Relaxed structures: CoSi on InAs(110)

The contact is strained to fit the semiconductor's face, in one or more orientations, and the learned potential PET-MAD chose the terminations. DFT then relaxed each cell, with the semiconductor's middle held.

A periodic cell with two interfaces (As24Co38In22Si34), relaxed in r2SCAN:
118
Lattice="4.319 6.1079 0 -4.319 6.1079 0 -0.5928 1.6441 38.5582" pbc="T T T"
In 0 6.108 1.08
As -2.16 7.635 1.08
As 2.16 7.635 1.08
In 0 12.216 1.08
As 0 4.581 3.239
In -2.16 9.162 3.239
In 2.159 9.162 3.239
As 0 10.689 3.239
In 0 6.108 5.399
As -2.16 7.635 5.399
As 2.16 7.635 5.399
In 0 12.216 5.399
As -0.006 4.577 7.544
In -2.162 9.175 7.546
In 2.157 9.175 7.546
As -0.006 10.685 7.544
In -0.043 6.132 9.666
As -2.195 7.639 9.684
As 2.124 7.639 9.684
In -0.043 12.24 9.666
As 0.757 4.81 11.865
As 0.757 10.918 11.865
In -2.208 8.548 12.176
In 2.111 8.548 12.176
Si -1.609 5.278 13.37
Si 2.71 5.278 13.37
Co -0.274 3.488 13.471
Co -0.274 9.596 13.471
Co -3.699 5.761 14.08
Co 0.62 5.761 14.08
Co -1.523 7.34 14.3
Co 2.796 7.34 14.3
Si 0.586 1.805 14.815
Si 0.586 7.913 14.815
Co 1.895 3.648 14.979
Co 1.895 9.756 14.979
Si -0.219 4.271 15.567
Si -0.219 10.379 15.567
Si -2.363 5.831 15.913
Si 1.956 5.831 15.913
Co -0.242 6.468 16.49
Si -1.557 8.298 16.486
Si 2.762 8.298 16.486
Co -0.241 12.576 16.49
Co 0.662 2.761 17.167
Co 0.662 8.869 17.167
Co -1.514 4.295 17.438
Co -1.514 10.402 17.438
Si 0.598 4.864 18.082
Co -2.408 6.706 18.06
Co 1.911 6.706 18.06
Si 0.598 10.972 18.082
Si -0.212 1.233 18.656
Si -0.212 7.341 18.656
Si -2.372 8.871 19.06
Si 1.947 8.871 19.06
Co -0.25 3.396 19.647
Si -1.556 5.248 19.641
Si 2.763 5.248 19.641
Co -0.25 9.504 19.647
Co -3.67 5.814 20.295
Co 0.649 5.814 20.295
Co -1.51 7.351 20.558
Co 2.809 7.351 20.558
Si -3.717 7.919 21.214
Si 0.602 7.919 21.214
Co -2.407 9.769 21.207
Co 1.912 9.769 21.207
Si -0.211 4.296 21.796
Si -0.211 10.404 21.796
Si -2.375 5.826 22.199
Si 1.944 5.826 22.199
Co -0.249 6.457 22.789
Si -1.562 8.304 22.776
Si 2.757 8.304 22.776
Co -0.249 12.565 22.789
Co 0.645 2.765 23.41
Co 0.645 8.873 23.41
Co -1.506 4.305 23.685
Co -1.506 10.413 23.685
Si 0.61 4.881 24.374
Co -2.411 6.712 24.365
Co 1.908 6.712 24.365
Si 0.61 10.989 24.374
Si -4.538 7.36 24.916
Si -0.219 7.36 24.916
Si -2.387 8.907 25.331
Si 1.932 8.907 25.331
Co -0.278 3.444 25.817
Co -0.278 9.552 25.817
Si -1.565 5.268 26.012
Si -1.565 11.376 26.012
Co -3.688 5.9 26.621
Co 0.631 5.9 26.621
Co -1.456 7.403 26.794
Co 2.863 7.403 26.794
As -3.611 8.248 27.481
As 0.708 8.248 27.481
In 1.442 4.518 28.759
As -0.743 6.157 28.759
In 1.442 10.626 28.759
As -0.744 12.265 28.759
In -0.529 1.612 30.964
In -0.529 7.72 30.964
As -2.71 9.264 31.026
As 1.609 9.264 31.026
In -2.752 4.698 33.159
In 1.567 4.698 33.159
As -0.593 6.225 33.159
As -0.593 12.333 33.159
In -0.593 1.644 35.319
In -0.593 7.752 35.319
As -2.752 9.279 35.319
As 1.567 9.279 35.319
In -2.752 4.698 37.478
In 1.567 4.698 37.478
As -0.593 6.225 37.478
As -0.593 12.333 37.478

A periodic cell with two interfaces (As43Co57In43Si51), relaxed in r2SCAN:
194
Lattice="4.319 6.1079 0 -8.6379 6.1079 0 1.784 0.2249 44.9217" pbc="T T T"
In -4.319 6.108 1.08
In 0 6.108 1.08
In 4.319 6.108 1.08
As -6.478 7.635 1.08
As -2.16 7.635 1.08
As 2.159 7.635 1.08
In -2.16 3.054 3.239
In 2.16 3.054 3.239
As -4.319 4.581 3.239
As 0 4.581 3.239
In -2.159 9.162 3.239
As -4.319 10.689 3.239
In -4.319 6.108 5.399
In 0 6.108 5.399
In 4.319 6.108 5.399
As -6.478 7.635 5.399
As -2.16 7.635 5.399
As 2.159 7.635 5.399
In 2.135 3.05 7.542
As -4.314 4.563 7.542
As -4.344 10.671 7.535
In -2.165 3.026 7.598
As -0.009 4.58 7.575
In -2.163 9.16 7.552
As -6.528 7.539 9.633
In -4.314 6.111 9.663
In 0.04 6.089 9.742
In 4.218 6.121 9.653
As -2.127 7.594 9.683
As 2.126 7.711 9.867
As -4.378 10.476 11.61
In 2.046 2.881 11.795
In -2.084 9.204 11.752
As -0.008 4.552 11.922
As -4.377 4.745 11.899
In -2.282 3.137 12.121
In 3.98 5.246 14.005
As -2.481 7.886 14.05
In 0.957 5.325 14.254
In -4.477 5.862 14.34
As -6.267 8.007 14.326
As 1.545 8.416 14.787
Co -4.231 8.542 15.459
Si -0.149 2.316 15.575
Si -1.596 6.241 15.571
Co 2.82 6.683 15.606
Co -2.85 4.412 15.711
Si -2.919 10.333 15.679
Co -7.493 6.466 15.944
Co -0.328 4.397 16.255
Co -1.8 8.436 16.264
Co 1.873 2.881 16.442
Co 0.41 7.014 16.375
Co -5.332 4.919 16.531
Si 1.679 5.162 17.034
Co 3.878 4.625 17.1
Co -3.382 6.571 17.131
Si -5.549 7.183 17.061
Si 0.182 9.226 17.08
Co -1.935 2.518 17.184
Si 3.773 6.777 17.677
Si -3.532 8.798 17.678
Si -2.029 4.72 17.758
Si 0.164 3.207 18.089
Si -1.31 7.245 18.097
Si -2.746 11.396 18.05
Si 2.746 3.282 18.61
Co 1.452 1.413 18.675
Si -4.453 5.289 18.684
Co 0.026 5.501 18.661
Si 1.319 7.325 18.669
Co -1.456 9.546 18.668
Co -3.186 3.394 19.348
Co 2.582 5.434 19.327
Co -4.63 7.481 19.325
Co -1 1.881 19.598
Co -2.46 5.951 19.623
Co -3.896 10.038 19.572
Co 0.961 3.54 20.228
Co -6.24 5.566 20.223
Si 4.544 6.189 20.244
Co -0.482 7.597 20.229
Si -2.665 8.228 20.242
Si -1.214 4.148 20.257
Si 0.857 5.746 20.828
Si -6.346 7.787 20.823
Si -0.597 9.81 20.826
Si 3.016 4.217 21.214
Si -4.189 6.256 21.225
Si 1.576 8.285 21.228
Si -0.131 2.245 21.806
Co -2.883 4.461 21.82
Si -1.574 6.312 21.811
Co 2.882 6.502 21.808
Co -4.322 8.536 21.811
Si -3.015 10.386 21.795
Co -0.302 4.423 22.465
Co -7.499 6.461 22.455
Co -1.746 8.491 22.458
Co 1.865 2.901 22.722
Co -5.334 4.933 22.719
Co 0.424 6.968 22.726
Co -1.918 2.516 23.372
Co 3.845 4.551 23.361
Si 1.663 5.173 23.38
Co -3.355 6.581 23.374
Si -5.534 7.205 23.38
Si 0.223 9.237 23.384
Si -2.022 4.72 23.973
Si 3.74 6.766 23.955
Si -3.464 8.795 23.957
Si -2.742 11.347 24.345
Si 0.132 3.21 24.366
Si -1.303 7.264 24.358
Si 2.747 3.263 24.935
Si -4.446 5.296 24.946
Co -1.433 9.552 24.944
Co 1.447 1.423 24.952
Co 0.007 5.482 24.975
Si 1.302 7.34 24.951
Co -3.179 3.408 25.606
Co 2.577 5.454 25.56
Co -4.622 7.471 25.595
Co -1.014 1.875 25.83
Co -3.888 10.023 25.834
Co -2.443 5.932 25.859
Co 0.943 3.524 26.518
Co -6.226 5.575 26.47
Si 4.554 6.182 26.538
Co -0.48 7.607 26.485
Si -2.656 8.203 26.523
Si -1.219 4.142 26.605
Si 0.867 5.726 27.134
Si -6.355 7.766 27.104
Si -0.574 9.835 27.098
Si 2.977 4.238 27.439
Si -4.184 6.307 27.564
Si 1.591 8.343 27.578
Co 2.894 6.533 27.974
Co -4.308 8.603 28.038
Si -2.916 10.356 28.024
Si -0.113 2.213 28.125
Co -2.905 4.514 28.086
Si -1.585 6.318 28.132
Co -1.676 8.49 28.614
Co 1.177 0.293 28.75
Co -0.286 4.414 28.826
Co 1.927 2.879 28.929
Co 0.403 6.982 28.893
Co -5.308 4.939 29.034
As -5.379 7.281 29.711
As 0.304 9.165 29.762
In 3.596 4.883 29.972
As 1.118 5.566 30.461
In -2.187 4.952 30.633
In 0.164 2.728 30.797
In -2.954 8.418 30.788
As -2.551 11.144 30.861
As -0.554 8.102 32.906
In 1.511 6.516 33.046
As -4.534 7.923 33.001
As -0.376 1.645 33.086
In -6.691 6.407 33.136
In -2.446 6.236 33.199
As 1.812 4.829 35.1
In -4.606 9.441 35.144
In -0.336 3.289 35.207
In -0.398 9.305 35.207
As -2.538 4.709 35.31
As -2.458 10.963 35.26
In 1.791 6.306 37.327
As -4.673 7.914 37.336
As -0.365 1.746 37.359
In -2.538 6.341 37.378
In -6.822 6.375 37.398
As -0.366 7.833 37.393
In -0.375 3.279 39.523
As -2.535 4.806 39.523
As 1.784 4.806 39.523
In -4.694 9.387 39.523
In -0.375 9.387 39.523
As -2.535 10.914 39.523
As -0.375 1.752 41.683
In -6.854 6.333 41.683
In -2.535 6.333 41.683
In 1.784 6.333 41.683
As -4.694 7.86 41.683
As -0.375 7.86 41.683
In -0.375 3.279 43.842
As -2.535 4.806 43.842
As 1.784 4.806 43.842
In -4.694 9.387 43.842
In -0.375 9.387 43.842
As -2.535 10.914 43.842

A periodic cell with two interfaces (As36Co59In36Si54), relaxed in r2SCAN:
185
Lattice="4.319 6.1079 0 -8.6379 6.1079 0 1.702 -0.2246 40.9783" pbc="T T T"
In -4.319 6.108 1.08
In 0 6.108 1.08
In 4.319 6.108 1.08
As -6.478 7.635 1.08
As -2.16 7.635 1.08
As 2.159 7.635 1.08
In -2.16 3.054 3.239
In 2.16 3.054 3.239
As -4.319 4.581 3.239
As 0 4.581 3.239
In -2.159 9.162 3.239
As -4.319 10.689 3.239
In -4.319 6.108 5.399
In 0 6.108 5.399
In 4.319 6.108 5.399
As -6.478 7.635 5.399
As -2.16 7.635 5.399
As 2.159 7.635 5.399
In -2.199 3.077 7.543
In 2.161 3.109 7.513
In -2.148 9.154 7.547
As -4.306 10.696 7.547
As -4.339 4.585 7.554
As -0.015 4.569 7.578
In 4.305 6.325 9.515
As -2.131 7.507 9.588
In -4.347 6.103 9.715
As -6.417 7.718 9.665
As 2.082 7.719 9.725
In 0.08 5.977 9.85
As -4.66 4.787 12.044
In -1.814 8.543 11.95
In -3.028 2.478 12.141
As -3.991 11.874 12.086
In -6.392 7.9 12.345
As 0.612 5.412 12.704
Co -6.484 5.205 13.375
Si -0.513 1.447 13.519
Si -1.99 5.461 13.582
Co -0.612 7.147 13.606
Co 0.689 3.318 13.661
Si -3.546 9.571 13.656
Co -1.805 3.338 14.206
Co -3.182 7.426 14.181
Co -4.01 4.879 14.332
Co 3.972 5.361 14.266
Co 1.774 6.827 14.315
Co -5.45 8.893 14.477
Si -5.216 6.649 14.941
Si 1.996 4.597 15.025
Si 0.527 8.67 14.977
Co 1.253 1.149 15.11
Co -1.633 9.278 15.073
Co -0.191 5.19 15.167
Si -2.916 11.149 15.647
Si -0.096 2.99 15.716
Si -1.516 7.083 15.686
Si -2.276 4.52 16.055
Si 3.495 6.59 16.057
Si -3.702 8.579 16.06
Co -2.149 2.231 16.622
Si 2.325 2.429 16.643
Co 3.636 4.279 16.642
Si -4.873 4.463 16.599
Co -3.574 6.3 16.611
Si 0.884 6.509 16.626
Co 1.058 4.334 17.311
Co -6.14 6.355 17.284
Co -0.38 8.406 17.294
Co 0.329 1.77 17.591
Co -1.113 5.835 17.573
Co -2.547 9.91 17.554
Si -0.912 3.573 18.224
Co -3.089 4.196 18.19
Co 2.673 6.235 18.194
Si -2.345 7.645 18.209
Co -4.523 8.265 18.195
Si -3.783 11.715 18.211
Si 2.786 4.021 18.797
Si -4.417 6.051 18.782
Si 1.34 8.09 18.793
Si 0.622 5.546 19.197
Si -6.575 7.576 19.191
Si -0.824 9.617 19.184
Si -0.552 1.41 19.779
Co 0.757 3.261 19.787
Co -6.443 5.3 19.781
Si -1.996 5.485 19.77
Co -0.685 7.335 19.777
Si -3.432 9.558 19.769
Co -1.823 3.301 20.421
Co 3.938 5.338 20.429
Co -3.265 7.377 20.42
Co -3.994 4.827 20.685
Co 1.77 6.861 20.694
Co -5.431 8.897 20.691
Co 1.229 1.139 21.346
Co -0.211 5.207 21.336
Si -5.232 6.63 21.345
Si 0.526 8.667 21.343
Co -1.655 9.287 21.333
Si 1.974 4.593 21.353
Si -0.1 2.994 21.934
Si -1.543 7.073 21.919
Si -2.979 11.143 21.938
Si -2.266 4.525 22.309
Si 3.505 6.559 22.334
Si -3.703 8.602 22.326
Co -2.131 2.238 22.915
Si 2.326 2.427 22.913
Co 3.637 4.279 22.929
Si -4.88 4.462 22.908
Co -3.575 6.316 22.909
Si 0.888 6.494 22.901
Co -0.387 8.39 23.544
Co 1.067 4.313 23.553
Co -6.15 6.36 23.569
Co 0.325 1.777 23.843
Co -1.114 5.845 23.8
Co -2.559 9.928 23.839
Si -0.904 3.572 24.483
Co -3.074 4.165 24.451
Si 4.857 5.611 24.536
Co 2.679 6.231 24.484
Si -2.361 7.656 24.459
Co -4.536 8.278 24.485
Si -4.433 6.047 25.041
Si 1.349 8.087 25.047
Si 2.804 4.017 25.079
Si 0.613 5.526 25.438
Si 2.05 1.459 25.49
Si -0.866 9.579 25.486
Co 0.74 3.287 26.029
Si -1.998 5.463 26.015
Co -0.697 7.299 25.993
Si -0.577 1.4 26.13
Co -6.449 5.263 26.109
Si -3.445 9.554 26.165
Co -3.228 7.371 26.599
Co -1.812 3.311 26.74
Co 3.928 5.35 26.702
Co -3.984 4.787 26.844
Co 1.695 6.892 26.92
Co -5.442 8.887 26.979
Si 2.005 4.633 27.521
Si 0.433 8.727 27.455
Co 1.202 1.268 27.583
Co -0.187 5.204 27.608
Si -5.112 6.544 27.564
As -1.497 7.403 28.18
As -0.225 2.958 28.381
In -3.244 11.249 28.751
In -2.633 4.977 28.928
As -5.834 7.957 29.198
In 1.088 6.538 29.535
In -0.224 8.571 31.127
As -2.45 10.224 31.076
In -0.333 3.04 31.242
As 1.828 4.583 31.308
As -2.648 4.316 31.424
In -4.755 8.999 31.406
As -0.389 1.328 33.335
In -6.952 5.759 33.28
In -2.623 5.954 33.481
In 1.728 5.955 33.502
As -4.835 7.362 33.452
As -0.462 7.412 33.495
In -0.458 2.829 35.58
As -2.617 4.356 35.58
As 1.702 4.356 35.58
In -4.776 8.937 35.58
In -0.457 8.937 35.58
As -2.617 10.464 35.58
As -0.458 1.302 37.739
In -6.936 5.883 37.739
In -2.617 5.883 37.739
In 1.702 5.883 37.739
As -4.776 7.41 37.739
As -0.458 7.41 37.739
In -0.458 2.829 39.899
As -2.617 4.356 39.899
As 1.702 4.356 39.899
In -4.776 8.937 39.899
In -0.457 8.937 39.899
As -2.617 10.464 39.899
